Relaxed structures: C2/c ZnSiO3(100) on Fd-3m Si(111)

2 cells of ZnSiO3(100) on 7 of Si(111), with [01-1] along [2-31]; the film is strained by −3.4% and −3.9% in the plane and +3.0% along its normal. The learned potential PET-MAD placed the film on the substrate, for up to three pairs of terminations. DFT then relaxed up to 6 Å on each side of the interface, with the rest of the substrate held and the rest of the film rigid, and the same atoms of each slab alone.

The strained slab of C2/c ZnSiO3(100) alone (96 O, 32 Si and 32 Zn atoms), relaxed in r2SCAN+rVV10:
160
Lattice="-1.9202 9.9774 0 -7.6806 -6.6516 0 0 0 30.24" pbc="T T F"
Zn -8.879 1.184 6.498
Zn -5.039 4.51 6.498
O -7.728 -5.128 6.815
Zn -5.274 -2.995 6.786
O -3.888 -1.801 6.815
O -8.573 -0.567 6.836
Zn -1.434 0.331 6.786
O -4.733 2.759 6.836
O -7.616 2.417 7.066
O -6.733 5.202 7.104
O -3.776 5.743 7.066
O -2.892 8.527 7.104
O -7.16 -2.636 7.158
O -5.934 -0.269 7.182
O -3.32 0.689 7.158
O -2.094 3.056 7.182
Si -7.306 -1.02 7.647
Si -4.381 -0.524 7.624
Si -3.466 2.305 7.646
Si -0.541 2.802 7.624
Si -7.599 2.411 8.647
Si -3.759 5.737 8.647
Si -6.702 5.172 8.74
Si -2.861 8.498 8.74
O -8.973 1.577 9.186
O -7.703 3.98 9.228
O -5.133 4.903 9.186
O -3.863 7.306 9.228
O -8.181 -3.901 9.257
O -5.219 -3.37 9.323
O -7.32 -1.074 9.277
O -4.341 -0.576 9.257
O -1.379 -0.045 9.323
O -3.48 2.252 9.277
O -6.34 1.789 9.421
O -2.5 5.115 9.422
Zn -4.052 -2.254 10.405
Zn -0.212 1.071 10.405
Zn -5.084 2.786 10.449
Zn -1.244 6.112 10.449
Zn -6.924 -2.89 10.491
Zn -6.122 0.062 10.474
Zn -3.084 0.436 10.491
Zn -2.282 3.388 10.474
O -6.752 -4.603 11.619
O -5.688 -1.77 11.603
O -2.911 -1.277 11.619
O -7.772 0.43 11.648
O -4.798 1.075 11.611
O -1.848 1.555 11.603
O -3.932 3.756 11.648
O -0.958 4.4 11.611
O -7.54 3.049 11.803
O -6.065 5.225 11.801
O -3.7 6.375 11.803
O -2.225 8.551 11.801
Si -8.369 1.754 12.332
Si -7.464 4.591 12.333
Si -4.529 5.08 12.332
Si -3.624 7.917 12.333
Si -5.708 -1.767 13.238
Si -4.804 1.07 13.239
Si -1.868 1.559 13.238
Si -0.963 4.395 13.239
O -7.107 -2.403 13.769
O -5.634 -0.225 13.768
O -3.267 0.922 13.769
O -1.794 3.101 13.768
O -4.524 -2.58 13.949
O -0.684 0.745 13.949
O -8.402 1.727 13.956
O -5.444 2.354 13.952
O -7.491 4.561 13.957
O -4.561 5.053 13.956
O -1.604 5.679 13.952
O -3.651 7.887 13.957
Zn -7.204 -4.967 15.12
Zn -3.364 -1.642 15.12
Zn -8.192 0.046 15.119
Zn -7.123 2.691 15.12
Zn -4.351 3.372 15.119
Zn -6.352 5.689 15.119
Zn -3.283 6.017 15.12
Zn -2.512 9.015 15.119
O -6.111 -3.952 16.29
O -2.271 -0.627 16.29
O -7.034 0.984 16.292
O -8.916 3.328 16.284
O -5.986 3.819 16.283
O -3.194 4.31 16.292
O -5.076 6.654 16.284
O -2.146 7.144 16.283
O -8.292 -2.523 16.47
O -5.927 -1.374 16.473
O -4.452 0.802 16.47
O -2.086 1.952 16.473
Si -6.756 -2.669 17.001
Si -5.851 0.168 17.002
Si -2.916 0.657 17.001
Si -2.011 3.494 17.002
Si -8.951 3.298 17.908
Si -6.015 3.788 17.907
Si -5.11 6.624 17.908
Si -2.175 7.114 17.907
O -7.414 3.151 18.438
O -5.941 5.33 18.437
O -3.574 6.477 18.438
O -2.1 8.656 18.437
O -7.671 -5.395 18.622
O -6.788 -2.696 18.625
O -3.831 -2.069 18.622
O -8.671 -0.352 18.619
O -5.878 0.138 18.627
O -2.948 0.63 18.625
O -4.831 2.974 18.619
O -2.038 3.464 18.627
Zn -6.517 -4.409 19.806
Zn -8.505 -2.069 19.761
Zn -5.477 -1.694 19.789
Zn -2.677 -1.083 19.806
Zn -7.53 0.615 19.839
Zn -4.664 1.257 19.761
Zn -1.637 1.632 19.789
Zn -3.69 3.941 19.839
O -5.255 -3.422 20.83
O -1.415 -0.096 20.83
O -6.37 1.739 20.902
O -2.529 5.065 20.902
O -8.12 -3.875 20.971
O -7.249 -1.059 20.992
O -4.28 -0.55 20.971
O -3.409 2.267 20.992
O -8.377 3.437 21.05
O -5.808 4.367 20.999
O -4.537 6.763 21.05
O -1.968 7.693 20.999
Si -6.806 3.172 21.488
Si -2.965 6.498 21.488
Si -5.909 5.932 21.594
Si -2.069 9.258 21.594
Si -8.13 -3.935 22.604
Si -7.214 -1.107 22.627
Si -4.29 -0.609 22.604
Si -3.373 2.219 22.627
O -8.282 -2.316 23.092
O -5.662 -1.36 23.064
O -4.442 1.01 23.092
O -1.821 1.966 23.064
O -6.765 3.148 23.124
O -2.925 6.474 23.124
O -5.888 5.926 23.172
O -2.048 9.251 23.172
O -6.859 -4.391 23.4
O -3.019 -1.065 23.4
O -7.705 0.173 23.433
O -3.865 3.498 23.433
Zn -6.329 1.373 23.488
Zn -2.489 4.699 23.488
Zn -8.46 3.835 23.733
Zn -4.619 7.161 23.733
